Relaxed point defects in Cu2CdGeTeS3 (Cm)

Each is one defect in a periodic cell, named by the atoms that it adds and removes. Nearby atoms may have rearranged, and its site needn't be the most stable one. Unless it was free, the lattice is the bulk crystal's, which may come from another functional.

Cu in place of one Te atom (Cd6Cu13Ge6S18Te5, charge -2, atomic moments summing to 0.7 μB), loosely relaxed in r2SCAN:
48
Lattice="3.8823 -7.9912 -5.4265 4.15 -7.9912 5.4263 -8.0323 -7.9912 0.0001" pbc="T T T"
S 1.864 -9.786 -4.284
S -2.215 -13.849 -4.155
Cd 2.029 -11.971 -2.987
Ge -2.232 -11.958 -2.896
Ge 1.907 -7.989 -2.775
Cd -2.553 -15.55 -2.164
S -0.076 -7.907 -1.59
S 0.013 -16.028 -1.472
S 4.153 -12.044 -1.538
Te -0.188 -20.035 -1.357
S -3.975 -12.049 -1.417
Te -0.322 -3.975 -1.361
Te 3.856 -16.055 -1.348
Te -0.209 -11.991 -1.302
Te -4.229 -8.053 -1.283
Cu 3.371 -8.186 -0.955
Cu -0.032 -9.688 -0.17
Cu 0.067 -17.806 -0.061
Cu -3.839 -13.941 -0.124
Cu 0.007 -6.191 -0.072
Cu 0.004 -22.223 0.042
Cu 4.05 -18.268 0.009
Cu 0.072 -14.258 -0.016
Cu 4.02 -13.787 -0.034
Cu 4.321 -10.357 -0.046
Cu 0.023 -1.843 0.036
Cu -4.075 -10.257 0.061
Cu -4.06 -5.943 0.203
S 2.257 -9.534 0.422
S 2.082 -5.782 0.972
S 2.013 -18.176 1.111
S -1.903 -17.82 1.136
S -1.946 -14.205 1.14
S 6.011 -14.206 1.124
S 2.011 -13.744 1.07
S -1.982 -9.839 1.113
S -1.978 -6.235 1.158
S -6.032 -10.05 1.254
Cd 2.055 -15.887 2.351
Ge 1.691 -11.713 2.407
Cd 2.201 -7.964 2.375
Ge 2.008 -3.969 2.393
Cd 6.081 -12.064 2.529
Ge -2.099 -8.043 2.537
Ge -2.081 -16.011 2.555
Cd -1.747 -11.986 2.566
S -3.83 -16.024 4.005
S 0.149 -12.191 4.2

Cu in place of one Cd atom (Cd5Cu13Ge6S18Te6, charge -1), loosely relaxed in r2SCAN:
48
Lattice="3.8823 -7.9912 -5.4265 4.15 -7.9912 5.4263 -8.0323 -7.9912 0.0001" pbc="T T T"
S 1.858 -9.786 -4.293
S -2.144 -13.958 -4.182
Cu -1.979 -15.994 -2.96
Ge -2.227 -12.067 -2.906
Cd 2.017 -11.985 -2.944
Ge 1.855 -7.981 -2.875
S -0.113 -16.005 -1.549
S -3.967 -11.997 -1.428
S 4.083 -11.987 -1.443
S 0.09 -7.995 -1.433
Te 3.958 -7.985 -1.418
Te -0.213 -20.01 -1.291
Te 3.753 -15.997 -1.318
Te -0.228 -11.993 -1.315
Te -4.217 -8.001 -1.338
Te -0.218 -3.979 -1.3
Cu -0.022 -17.744 -0.054
Cu 0.006 -14.254 -0.055
Cu 4.019 -18.204 0.006
Cu -4.018 -13.819 -0.023
Cu 4.011 -13.781 -0.013
Cu -4.058 -10.2 0.018
Cu 4.013 -10.144 -0.043
Cu -0.015 -9.778 0.01
Cu 0.004 -6.2 0.011
Cu -4.064 -5.815 0.043
Cu 0.053 -22.221 0.054
Cu 0.031 -1.771 0.06
S 1.979 -18.233 1.106
S -2.028 -17.784 1.122
S -2.008 -14.182 1.118
S 6.014 -14.183 1.116
S 1.984 -13.797 1.119
S 2.006 -10.166 1.105
S -2.041 -9.791 1.13
S -2.03 -6.195 1.125
S 2 -5.75 1.111
S -6.012 -10.026 1.225
Cd -1.865 -19.982 2.476
Ge -2.094 -15.98 2.524
Cd 2.181 -16.02 2.454
Cd -1.871 -11.984 2.482
Ge 1.924 -11.977 2.525
Ge -2.178 -7.991 2.545
Cd 2.137 -7.956 2.459
Ge 1.946 -3.913 2.511
S -3.835 -15.997 3.985
S 0.185 -12.021 4.006

Cu in place of one Ge atom (Cd6Cu13Ge5S18Te6, charge -3), loosely relaxed in r2SCAN:
48
Lattice="3.8823 -7.9912 -5.4265 4.15 -7.9912 5.4263 -8.0323 -7.9912 0.0001" pbc="T T T"
S -2.126 -13.823 -4.312
S 1.882 -9.827 -4.255
Cd 2.034 -12.124 -3.02
Cd -1.818 -15.981 -2.852
Ge -2.185 -12.007 -2.912
Ge 1.787 -7.994 -2.905
S -3.958 -12.054 -1.476
Te 3.685 -15.988 -1.351
S 4.08 -12.008 -1.421
S 0.044 -8 -1.437
Te -0.2 -19.991 -1.295
S 0.084 -15.972 -1.321
Te -0.192 -11.979 -1.312
Te -4.206 -8.018 -1.32
Te 3.822 -7.991 -1.346
Te -0.204 -3.999 -1.318
Cu 0.03 -22.198 0.018
Cu 4.071 -18.13 -0.044
Cu 0.009 -17.775 0.012
Cu -0.028 -14.171 0.027
Cu 4.007 -13.855 -0.02
Cu -4.04 -13.799 0.025
Cu -3.976 -10.27 -0.02
Cu 4.01 -10.195 -0.005
Cu -0.058 -9.766 0.031
Cu -0.02 -6.231 0.035
Cu -3.98 -5.766 -0.023
Cu 0.009 -1.809 0.046
S 2.032 -18.208 1.088
S -2.039 -17.778 1.134
S 6.037 -14.174 1.121
S 1.99 -13.743 1.125
S -5.999 -10.185 1.132
S 1.991 -10.137 1.109
S -2.064 -9.79 1.091
S -2.038 -6.183 1.077
S 1.982 -5.812 1.15
S -2.048 -14.151 1.171
Cd 2.171 -15.981 2.407
Cd -1.859 -11.851 2.396
Cd -1.864 -19.974 2.452
Ge -2.076 -15.971 2.535
Ge 1.919 -11.937 2.522
Cu -2.256 -7.981 2.45
Ge 1.935 -3.995 2.541
Cd 2.07 -7.988 2.648
S -3.797 -16.013 4.025
S 0.176 -11.976 3.965

Cu in place of one Ge atom (Cd6Cu13Ge5S18Te6, charge -2, atomic moments summing to 0.8 μB), loosely relaxed in r2SCAN:
48
Lattice="3.8823 -7.9912 -5.4265 4.15 -7.9912 5.4263 -8.0323 -7.9912 0.0001" pbc="T T T"
S -2.13 -13.827 -4.3
S 1.863 -9.796 -4.296
Cd 2.024 -12.091 -3.043
Ge -2.186 -12.012 -2.902
Ge 1.781 -7.987 -2.91
Cd -1.826 -15.983 -2.838
S -3.953 -12.042 -1.467
S 4.065 -11.995 -1.443
S 0.051 -8.005 -1.439
Te -0.208 -19.984 -1.285
S 0.117 -15.98 -1.314
Te 3.655 -15.977 -1.348
Te -0.183 -11.995 -1.314
Te -4.239 -8.019 -1.307
Te 3.815 -7.992 -1.349
Te -0.186 -3.988 -1.322
Cu 4.065 -18.125 -0.062
Cu 0.028 -22.195 0.021
Cu 0.021 -17.77 0.033
Cu -0.011 -14.187 0.04
Cu -4.036 -13.801 0.015
Cu 4.005 -13.828 -0.031
Cu -3.963 -10.26 -0.003
Cu 4.012 -10.198 -0.008
Cu -0.038 -9.778 0.015
Cu -0.012 -6.221 0.013
Cu -3.98 -5.779 -0.01
Cu 0.023 -1.804 0.049
S 2.03 -18.207 1.111
S -2.042 -17.771 1.133
S 6.011 -14.18 1.093
S 1.993 -13.748 1.145
S -5.992 -10.18 1.142
S 1.999 -10.151 1.111
S -2.024 -9.809 1.109
S -2.013 -6.185 1.083
S 1.985 -5.806 1.139
S -2.044 -14.163 1.162
Cd -1.854 -19.971 2.442
Cd 2.148 -15.983 2.445
Cd -1.863 -11.89 2.414
Cu -2.249 -7.989 2.449
Ge -2.107 -15.972 2.539
Ge 1.932 -11.94 2.533
Ge 1.936 -3.998 2.54
Cd 2.055 -7.99 2.59
S -3.839 -16.008 4.017
S 0.187 -11.988 3.977

Cd in place of one S atom (Cd7Cu12Ge6S17Te6, charge +2), loosely relaxed in r2SCAN:
48
Lattice="3.8823 -7.9912 -5.4265 4.15 -7.9912 5.4263 -8.0323 -7.9912 0.0001" pbc="T T T"
Cd -2.193 -13.963 -4.823
S 1.838 -9.785 -4.289
Ge -2.208 -11.986 -2.936
Cd 2.036 -11.945 -2.894
Ge 1.774 -7.995 -2.9
Cd -1.983 -16.294 -2.795
S -3.929 -11.927 -1.459
S 0.072 -15.951 -1.423
S 4.095 -11.974 -1.389
S 0.072 -8.03 -1.404
Te 3.788 -15.968 -1.26
Te -0.222 -11.957 -1.307
Te 3.794 -7.892 -1.324
Te -0.197 -4.04 -1.303
Te -0.167 -19.965 -1.243
Te -4.366 -8.018 -1.172
Cu -0.545 -22.305 -0.368
Cu -3.489 -5.817 -0.348
Cu -0.012 -14.132 -0.002
Cu -4 -13.675 -0.012
Cu 3.961 -13.744 0.027
Cu 4.048 -10.141 -0.02
Cu 0.006 -9.788 0.043
Cu 0.072 -6.249 -0.001
Cu 3.947 -18.161 0.073
Cu 0.03 -17.697 0.061
Cu -3.974 -10.262 0.085
Cu -0.027 -1.897 0.075
S -2.012 -17.715 1.126
S -2.022 -14.126 1.113
S -6.021 -10.307 1.125
S 2.02 -10.183 1.078
S -2.01 -9.774 1.149
S 2.034 -5.832 1.142
S 1.975 -18.081 1.212
S 5.922 -14.132 1.181
S 1.953 -13.776 1.159
S -1.9 -6.169 1.177
Cd -1.838 -19.894 2.499
Ge -2.155 -15.917 2.503
Cd -1.843 -11.967 2.474
Ge 1.968 -11.947 2.513
Cd 2.088 -8.029 2.466
Cd 2.127 -15.892 2.592
Ge -2.059 -7.987 2.558
Ge 1.933 -4.08 2.574
S 0.221 -11.913 3.998
S 4.154 -8.148 4.002

Cd in place of one S atom (Cd7Cu12Ge6S17Te6, charge -2), relaxed in r2SCAN:
48
Lattice="3.8823 -7.9912 -5.4265 4.15 -7.9912 5.4263 -8.0323 -7.9912 0.0001" pbc="T T T"
Cd -2.251 -13.718 -4.754
S 1.886 -9.745 -4.193
Cd -1.962 -15.874 -3.26
Ge -2.544 -11.775 -3.011
Cd 1.944 -11.989 -2.86
Ge 1.893 -7.932 -2.829
S 0.013 -16.042 -1.528
S 4.114 -12.072 -1.457
Te -0.063 -19.968 -1.365
Te -0.405 -11.983 -1.411
S 0.114 -7.936 -1.429
Te -0.601 -4.015 -1.439
Te 3.931 -16.188 -1.269
Te -4.051 -15.93 -1.337
S -4.068 -11.908 -1.264
Te -4.163 -8.204 -1.319
Cu -0.478 -22.296 -0.383
Cu 0.002 -14.225 -0.138
Cu 4.091 -13.891 -0.071
Cu 4.203 -10.215 -0.136
Cu 0.003 -9.803 -0.096
Cu -3.523 -6.166 -0.09
Cu 0.008 -17.723 0.032
Cu 0.1 -6.12 -0.042
Cu -0.045 -1.927 -0.011
Cu -3.927 -13.772 0.052
Cu -3.98 -10.26 0.289
Cu 3.942 -18.173 0.418
S 2.126 -10.091 0.816
S 2.013 -13.701 0.867
S 2.05 -5.819 1.112
S -1.988 -17.799 1.157
S -1.929 -14.127 1.171
S 6 -14.1 1.203
S -6.104 -10.27 1.167
S -1.946 -9.857 1.198
S 1.891 -17.725 1.32
S -1.795 -6.271 1.267
Ge 1.455 -11.832 2.212
Cd 2.122 -8.087 2.316
Ge -2.05 -15.962 2.524
Cd 2.215 -15.536 2.534
Ge 1.973 -4.053 2.542
Cd -1.35 -11.994 2.633
Ge -2.008 -8.081 2.626
Cd 6.012 -11.912 2.731
S 4.16 -8.149 3.912
S -0.276 -12.212 4.929

Cd in place of one S atom (Cd7Cu12Ge6S17Te6, charge +1, atomic moments summing to 0.6 μB), loosely relaxed in r2SCAN:
48
Lattice="3.8823 -7.9912 -5.4265 4.15 -7.9912 5.4263 -8.0323 -7.9912 0.0001" pbc="T T T"
Cd -2.229 -14.027 -4.727
S 1.846 -9.779 -4.274
Ge -2.231 -11.927 -3.006
Cd -2.016 -16.15 -2.925
Cd 2.022 -11.945 -2.877
Ge 1.789 -7.99 -2.87
S 0.036 -15.982 -1.434
S 4.097 -11.989 -1.39
S -3.918 -11.905 -1.44
S 0.075 -8.025 -1.391
Te 3.793 -15.949 -1.289
Te -0.253 -11.965 -1.325
Te 3.802 -7.927 -1.288
Te -0.204 -4.036 -1.298
Te -0.165 -19.997 -1.21
Te -4.324 -8.032 -1.219
Cu -0.538 -22.352 -0.361
Cu -3.511 -5.826 -0.349
Cu 3.98 -18.137 0.041
Cu -0.017 -14.158 -0.024
Cu 3.957 -13.752 0.037
Cu -3.999 -13.675 -0.014
Cu 4.061 -10.164 -0.011
Cu -0.003 -9.806 0.032
Cu 0.078 -6.239 0.014
Cu 0.038 -17.708 0.06
Cu -3.992 -10.245 0.118
Cu -0.014 -1.896 0.097
S -2.005 -17.738 1.123
S -2.018 -14.133 1.115
S 1.94 -13.76 1.142
S 2.021 -10.195 1.077
S 2.009 -17.98 1.184
S 5.926 -14.139 1.189
S -6.028 -10.318 1.168
S -2.012 -9.77 1.157
S -1.909 -6.167 1.175
S 2.044 -5.835 1.15
Cd 2.094 -8.043 2.441
Cd -1.819 -19.902 2.527
Ge -2.132 -15.934 2.502
Cd -1.854 -11.968 2.48
Ge 1.964 -11.947 2.517
Cd 2.147 -15.856 2.583
Ge -2.09 -7.981 2.565
Ge 1.945 -4.085 2.587
S 0.216 -11.914 4.001
S 4.157 -8.181 3.971

Cd in place of one S atom (Cd7Cu12Ge6S17Te6, charge -1, atomic moments summing to 0.7 μB), loosely relaxed in r2SCAN:
48
Lattice="3.8823 -7.9912 -5.4265 4.15 -7.9912 5.4263 -8.0323 -7.9912 0.0001" pbc="T T T"
Cd -2.183 -13.761 -4.799
S 1.864 -9.752 -4.209
Cd -1.999 -15.939 -3.204
Cd 1.986 -11.978 -2.871
Ge -2.431 -11.864 -2.938
Ge 1.864 -7.933 -2.859
S 0.009 -16.038 -1.539
Te -0.076 -19.961 -1.373
Te -0.338 -11.973 -1.367
S 4.131 -12.047 -1.444
S 0.111 -7.94 -1.434
Te 3.939 -7.934 -1.355
Te -0.574 -4.013 -1.425
S -4.053 -11.945 -1.328
Te 3.87 -16.164 -1.248
Te -4.265 -8.131 -1.222
Cu -0.475 -22.271 -0.378
Cu -3.394 -6.054 -0.186
Cu 0.024 -14.237 -0.125
Cu 4.084 -13.865 -0.072
Cu 4.18 -10.189 -0.119
Cu 0.011 -9.768 -0.069
Cu -0.006 -17.728 0.016
Cu -3.913 -13.773 0.028
Cu 0.135 -6.131 -0.046
Cu -0.053 -1.931 -0.001
Cu -3.973 -10.279 0.204
Cu 3.88 -18.137 0.444
S 2.118 -10.082 0.83
S 2.025 -13.763 0.914
S -6.079 -10.283 1.129
S 2.076 -5.833 1.117
S -1.993 -17.775 1.155
S -1.921 -14.123 1.152
S 5.996 -14.091 1.193
S -1.957 -9.848 1.172
S -1.757 -6.254 1.267
S 1.825 -17.831 1.381
Ge 1.477 -11.852 2.229
Cd 2.105 -8.088 2.354
Ge -2.091 -15.943 2.514
Ge 1.975 -4.061 2.532
Cd 2.155 -15.606 2.59
Cd -1.376 -11.981 2.593
Ge -2.019 -8.077 2.603
Cd 6.003 -11.905 2.684
S 4.156 -8.14 3.945
S -0.284 -12.165 4.898

Cd in place of one Te atom (Cd7Cu12Ge6S18Te5, charge +2), loosely relaxed in r2SCAN:
48
Lattice="3.8823 -7.9912 -5.4265 4.15 -7.9912 5.4263 -8.0323 -7.9912 0.0001" pbc="T T T"
S -2.229 -13.787 -4.294
S 1.809 -9.781 -4.282
Cd -1.833 -15.972 -3.086
Cd 1.947 -11.995 -2.98
Ge -2.254 -11.995 -2.872
Ge 1.842 -7.985 -2.868
S -4.052 -12.047 -1.465
S 0.027 -15.989 -1.392
S 4.032 -11.934 -1.445
S 0.085 -8.009 -1.432
Te -0.234 -19.978 -1.28
Te 3.728 -15.955 -1.262
Te -0.258 -11.995 -1.278
Te -4.274 -8.032 -1.31
Te -0.239 -4 -1.299
Cd 3.923 -7.973 -1.073
Cu -0.064 -22.202 0.019
Cu 3.969 -18.197 0.005
Cu 0.002 -17.775 0.034
Cu 0.009 -14.189 0.029
Cu 3.94 -13.704 -0.005
Cu -4.076 -10.264 0.009
Cu -0.027 -9.766 -0.015
Cu 0.012 -6.232 -0.026
Cu -4.052 -5.83 0.001
Cu -0.081 -1.808 0.029
Cu -3.999 -13.576 0.186
Cu 4.022 -10.381 0.2
S -2.066 -17.707 1.074
S -2.042 -14.181 1.09
S 5.96 -14.201 1.116
S -6.105 -10.187 1.141
S 1.954 -10.16 1.133
S -2.067 -9.774 1.114
S -2.033 -6.194 1.101
S 1.975 -5.821 1.134
S 1.97 -18.181 1.155
S 1.968 -13.787 1.159
Cd -1.947 -19.974 2.4
Cd 2.158 -15.981 2.51
Cd -1.882 -11.943 2.478
Ge -2.121 -7.976 2.522
Ge -2.159 -15.951 2.564
Ge 1.899 -11.983 2.555
Cd 2.079 -7.994 2.558
Ge 1.925 -3.985 2.556
S -3.878 -16.006 4.023
S 0.159 -11.999 4.015

Cd in place of one Te atom (Cd7Cu12Ge6S18Te5, charge -2), loosely relaxed in r2SCAN:
48
Lattice="3.8823 -7.9912 -5.4265 4.15 -7.9912 5.4263 -8.0323 -7.9912 0.0001" pbc="T T T"
S 1.814 -9.749 -4.287
S -2.225 -13.88 -4.184
Cd 1.966 -11.943 -3.031
Ge -2.23 -12.024 -2.881
Ge 1.789 -7.903 -2.807
Cd -2.166 -15.966 -2.547
S 4.087 -12.003 -1.557
S -0.163 -7.917 -1.572
S 0.151 -16.052 -1.434
S -3.985 -12.065 -1.414
Te -0.358 -3.941 -1.365
Te -0.228 -20.015 -1.348
Te 3.891 -16.06 -1.334
Te -0.222 -12.007 -1.283
Te -4.235 -8.057 -1.271
Cd 3.719 -8.039 -1.023
Cu 0.013 -9.685 -0.166
Cu 3.981 -13.749 -0.076
Cu -0.06 -6.165 -0.112
Cu -0.018 -22.208 0.04
Cu 4.03 -18.274 0.012
Cu 0.054 -17.82 -0.014
Cu 0.051 -14.253 -0.025
Cu 4.324 -10.437 0.037
Cu -4.021 -10.265 0.04
Cu -0.039 -1.806 0.024
Cu -3.877 -13.638 0.199
Cu -4.066 -5.941 0.192
S 2.282 -9.553 0.497
S 2.008 -5.757 1.006
S 2.003 -18.236 1.128
S 5.95 -14.142 1.058
S 2.003 -13.78 1.069
S -1.956 -9.841 1.113
S -1.895 -17.845 1.195
S -1.934 -14.2 1.174
S -6.034 -10.099 1.161
S -1.996 -6.229 1.161
Cd 2.012 -15.934 2.326
Ge 1.649 -11.739 2.37
Cd 2.204 -7.947 2.398
Ge 1.961 -3.962 2.433
Ge -2.016 -8.043 2.529
Ge -2.085 -16.015 2.581
Cd 6.057 -12.084 2.554
Cd -1.763 -11.976 2.586
S -3.841 -16 4.014
S 0.134 -12.189 4.197

Cd in place of one Te atom (Cd7Cu12Ge6S18Te5, charge -4), loosely relaxed in r2SCAN:
48
Lattice="3.8823 -7.9912 -5.4265 4.15 -7.9912 5.4263 -8.0323 -7.9912 0.0001" pbc="T T T"
S 1.789 -9.809 -4.308
S -2.285 -13.862 -4.132
Ge -2.267 -11.969 -2.893
Cd 2.069 -11.915 -2.872
Ge 1.775 -8.021 -2.801
Cd -2.316 -15.901 -2.375
S -0.242 -8.028 -1.655
Te -0.419 -20.004 -1.452
S 0.126 -16.02 -1.414
S -3.977 -11.981 -1.377
Te 3.935 -16.017 -1.313
Te -0.241 -12.01 -1.307
S 4.058 -11.907 -1.334
Te -0.385 -3.945 -1.297
Te -4.207 -8.003 -1.244
Cd 3.526 -8.079 -0.899
Cu -0.067 -6.272 -0.206
Cu -0.016 -17.865 -0.09
Cu -0.071 -9.707 -0.127
Cu -0.045 -22.126 -0.008
Cu 3.977 -18.224 0.02
Cu 0.095 -14.239 0.003
Cu -3.656 -13.734 0.001
Cu 4.022 -13.734 0.014
Cu -0.02 -1.739 0.031
Cu -4.105 -10.199 0.114
Cu 4.326 -10.354 0.224
Cu -4.079 -5.955 0.321
S 2.206 -6.235 0.463
S 2.182 -9.789 0.583
S 1.943 -18.197 1.104
S 5.964 -14.192 1.126
S 2.009 -13.711 1.101
S -1.849 -14.148 1.242
S -6.081 -9.798 1.243
S -1.992 -9.846 1.19
S -1.954 -6.207 1.201
S -1.86 -17.829 1.287
Ge 1.658 -3.996 2.164
Cd 1.914 -15.898 2.268
Cd 2.142 -7.942 2.291
Ge 1.587 -11.71 2.474
Ge -2.091 -15.968 2.626
Cd 6.042 -12.12 2.617
Ge -2.02 -8.024 2.57
Cd -1.84 -11.966 2.772
S -3.91 -15.951 3.971
S 0.102 -12.205 4.329

Cd in place of one Te atom (Cd7Cu12Ge6S18Te5, charge +1, atomic moments summing to 0.7 μB), loosely relaxed in r2SCAN:
48
Lattice="3.8823 -7.9912 -5.4265 4.15 -7.9912 5.4263 -8.0323 -7.9912 0.0001" pbc="T T T"
S -2.222 -13.803 -4.291
S 1.785 -9.775 -4.295
Cd -1.912 -15.976 -2.958
Cd 1.935 -11.965 -2.999
Ge -2.255 -12.007 -2.88
Ge 1.841 -7.979 -2.829
S 4.023 -11.926 -1.47
S 0.07 -15.993 -1.389
S -4.035 -12.059 -1.446
S 0.019 -8.004 -1.431
Te -0.249 -19.982 -1.29
Te 3.757 -15.95 -1.28
Te -0.261 -12.001 -1.28
Te -4.271 -8.027 -1.298
Te -0.244 -3.983 -1.298
Cd 3.983 -7.986 -1.119
Cu -0.066 -22.201 0.027
Cu 3.965 -18.191 -0.003
Cu -0.007 -17.78 0.032
Cu 0.008 -14.194 0.026
Cu 3.948 -13.689 -0.018
Cu -4.078 -10.26 0.008
Cu -0.037 -9.768 -0.019
Cu -0.011 -6.219 -0.036
Cu -4.054 -5.816 0.006
Cu -0.086 -1.79 0.034
Cu -3.977 -13.6 0.195
Cu 4.043 -10.389 0.191
S 1.965 -18.194 1.148
S -2.048 -17.748 1.123
S -2.02 -14.181 1.13
S 5.939 -14.189 1.106
S -6.099 -10.175 1.136
S 1.966 -10.16 1.108
S -2.067 -9.777 1.12
S -2.038 -6.185 1.11
S 1.976 -5.821 1.105
S 1.972 -13.774 1.15
Cd 6.1 -12.019 2.424
Cd 2.139 -15.983 2.492
Ge 1.9 -11.975 2.546
Cd -1.886 -11.944 2.486
Ge -2.104 -7.974 2.524
Cd 2.098 -7.994 2.524
Ge 1.916 -3.983 2.529
Ge -2.147 -15.968 2.576
S -3.881 -15.998 4.02
S 0.159 -11.994 4.003

Cd in place of one Cu atom (Cd7Cu11Ge6S18Te6, charge +1), loosely relaxed in r2SCAN:
48
Lattice="3.8823 -7.9912 -5.4265 4.15 -7.9912 5.4263 -8.0323 -7.9912 0.0001" pbc="T T T"
S 1.844 -9.78 -4.302
S -1.994 -13.78 -4.194
Cd 2.007 -11.987 -2.961
Cd -1.972 -16.039 -2.892
Ge 1.755 -8.02 -2.861
Ge -2.202 -11.93 -2.848
Te -0.201 -19.808 -1.421
S 0.077 -15.968 -1.413
S -3.957 -11.989 -1.423
S 4.066 -12.003 -1.443
S 0.032 -8.044 -1.416
Te 3.795 -15.983 -1.309
Te -0.2 -11.967 -1.27
Te -4.257 -7.985 -1.297
Te 3.786 -7.991 -1.319
Te -0.251 -4.046 -1.273
Cd -0.011 -22.18 -0.055
Cu 4.029 -18.193 -0.011
Cu -0.007 -14.184 0.008
Cu -4.017 -13.776 -0.011
Cu 3.917 -13.766 -0.017
Cu -4.011 -10.196 0.009
Cu 4.043 -10.208 -0.025
Cu 0.032 -6.269 0.007
Cu -3.933 -5.771 -0.016
Cu -0.027 -1.849 0.039
Cu 0.051 -17.698 0.072
Cu -0.004 -9.781 0.054
S 2.027 -18.169 1.127
S -2.001 -17.788 1.091
S -2.032 -14.19 1.094
S 1.95 -13.793 1.145
S -6.045 -10.179 1.103
S 2.022 -10.217 1.092
S -2.036 -9.766 1.123
S -1.977 -6.191 1.122
S 2.003 -5.791 1.101
S 5.839 -14.145 1.231
Cd -1.789 -11.989 2.396
Cd 2.062 -8.011 2.384
Ge -2.057 -15.993 2.478
Cd 2.135 -15.971 2.489
Ge 1.928 -11.984 2.53
Ge -2.086 -7.977 2.536
Ge 1.877 -3.994 2.488
Cd -1.888 -19.892 2.553
S 4.168 -8.196 3.85
S 0.19 -11.99 3.986

Cd in place of one Ge atom (Cd7Cu12Ge5S18Te6, charge -2), relaxed in r2SCAN:
48
Lattice="3.8823 -7.9912 -5.4265 4.15 -7.9912 5.4263 -8.0323 -7.9912 0.0001" pbc="T T T"
S -2.129 -13.837 -4.317
S 1.9 -9.809 -4.243
Cd 2.076 -12.059 -2.996
Cd -1.925 -15.987 -2.856
Ge -2.182 -12.036 -2.905
Ge 1.789 -7.986 -2.895
S -3.953 -12.075 -1.481
S 0.037 -8 -1.457
Te -0.149 -12.037 -1.354
S 4.085 -11.997 -1.407
Te -0.189 -3.944 -1.358
Te -0.208 -19.998 -1.289
Te -4.207 -8.014 -1.32
Te 3.791 -7.997 -1.31
S -0.073 -15.995 -1.219
Te 3.846 -15.973 -1.232
Cu -4.042 -10.275 -0.072
Cu -0.01 -9.802 -0.054
Cu 0.022 -6.189 -0.065
Cu -4.034 -5.75 -0.074
Cu 0.029 -22.208 0.015
Cu 4.068 -18.174 0.026
Cu -4.042 -13.795 0.039
Cu 4.016 -13.779 0.041
Cu 4.016 -10.201 0.016
Cu 0.013 -1.782 0.05
Cu 0.011 -17.831 0.077
Cu -0.043 -14.155 0.094
S -2.015 -6.017 0.939
S -2.044 -9.962 0.958
S 2.029 -18.227 1.117
S 6.053 -14.169 1.147
S 1.984 -13.741 1.135
S -6.009 -10.179 1.136
S 1.981 -10.149 1.093
S 1.968 -5.793 1.126
S -2.052 -17.779 1.152
S -2.073 -14.168 1.189
Cd 2.154 -15.985 2.413
Cd -1.878 -11.917 2.44
Cd -1.843 -19.968 2.453
Ge -2.089 -15.982 2.55
Ge 1.911 -11.93 2.524
Cd -2.157 -7.976 2.483
Cd 2.112 -7.982 2.543
Ge 1.93 -3.993 2.542
S -3.815 -16.004 4.014
S 0.165 -11.941 3.962

Cd in place of one Ge atom (Cd7Cu12Ge5S18Te6, charge -1, atomic moments summing to 0.8 μB), relaxed in r2SCAN:
48
Lattice="3.8823 -7.9912 -5.4265 4.15 -7.9912 5.4263 -8.0323 -7.9912 0.0001" pbc="T T T"
S -2.129 -13.823 -4.306
S 1.909 -9.806 -4.242
Cd 2.075 -12.051 -3.002
Cd -1.936 -15.986 -2.867
Ge -2.194 -12.02 -2.903
Ge 1.79 -7.987 -2.895
S -3.962 -12.073 -1.471
S 0.041 -8.014 -1.452
Te -0.148 -12.058 -1.353
S 4.086 -12.002 -1.413
Te -0.186 -3.943 -1.352
Te -0.206 -19.987 -1.281
Te -4.213 -8.009 -1.307
Te 3.792 -8 -1.307
S -0.079 -15.995 -1.226
Te 3.841 -15.963 -1.233
Cu -4.015 -10.281 -0.066
Cu 0.002 -9.836 -0.07
Cu 0.011 -6.195 -0.072
Cu -4.04 -5.74 -0.08
Cu 0.032 -22.204 0.017
Cu 4.077 -18.153 0.022
Cu -4.048 -13.803 0.031
Cu 4.025 -13.771 0.044
Cu 4.013 -10.21 0.007
Cu 0.028 -1.78 0.047
Cu 0.01 -17.816 0.078
Cu -0.054 -14.171 0.094
S -2.022 -6.011 0.933
S -2.018 -9.969 0.96
S 2.029 -18.217 1.118
S 6.05 -14.174 1.134
S 1.982 -13.748 1.139
S -5.997 -10.181 1.133
S 1.989 -10.153 1.091
S 1.965 -5.794 1.128
S -2.056 -17.777 1.154
S -2.081 -14.172 1.19
Cd -1.848 -19.971 2.449
Cd 2.148 -15.986 2.43
Cd -1.882 -11.931 2.447
Ge 1.912 -11.932 2.527
Cd -2.164 -7.968 2.473
Cd 2.113 -7.984 2.54
Ge 1.937 -3.994 2.54
Ge -2.095 -15.984 2.555
S -3.82 -16 4.021
S 0.164 -11.926 3.965

Ge in place of one S atom (Cd6Cu12Ge7S17Te6, charge -2), loosely relaxed in r2SCAN:
48
Lattice="3.8823 -7.9912 -5.4265 4.15 -7.9912 5.4263 -8.0323 -7.9912 0.0001" pbc="T T T"
Ge -2.192 -13.766 -4.599
S 1.849 -9.813 -4.265
Cd -1.959 -15.778 -3.065
Ge -2.29 -12.021 -2.967
Cd 1.967 -12 -2.872
Ge 1.804 -8.004 -2.861
S 0.056 -16.07 -1.397
S 4.076 -12.034 -1.445
S -3.966 -11.888 -1.355
S 0.051 -7.999 -1.419
Te -0.253 -4.035 -1.353
Te 3.851 -16.024 -1.314
Te -0.281 -11.962 -1.29
Te -4.248 -7.964 -1.308
Te 3.83 -7.967 -1.29
Te -0.223 -20.138 -1.212
Cu -0.002 -14.21 -0.056
Cu 4.103 -10.21 -0.073
Cu -0.11 -22.434 -0.048
Cu 4.002 -18.224 0.045
Cu 0.062 -17.874 0.027
Cu 3.982 -13.818 0.015
Cu -3.962 -13.719 -0.003
Cu -0.024 -9.772 0.026
Cu 0.095 -6.216 0.014
Cu -0.067 -1.834 -0.037
Cu -4.048 -10.12 0.086
Cu -3.854 -5.769 0.138
S 2.055 -10.128 1.001
S -1.99 -17.825 1.111
S -1.997 -14.19 1.121
S 5.973 -14.207 1.149
S 1.96 -13.75 1.105
S -6.119 -10.086 1.107
S 2.04 -5.695 1.1
S 2.028 -18.046 1.212
S -2.03 -9.818 1.189
S -1.9 -6.222 1.168
Cd 2.089 -7.933 2.299
Cd -1.821 -19.996 2.54
Ge -2.093 -16.012 2.509
Cd 2.137 -15.881 2.496
Ge 1.86 -11.895 2.488
Ge 1.962 -3.866 2.521
Cd -1.865 -12.021 2.569
Ge -2.086 -8.015 2.593
S 4.115 -8.121 3.853
S 0.191 -12.061 4.083
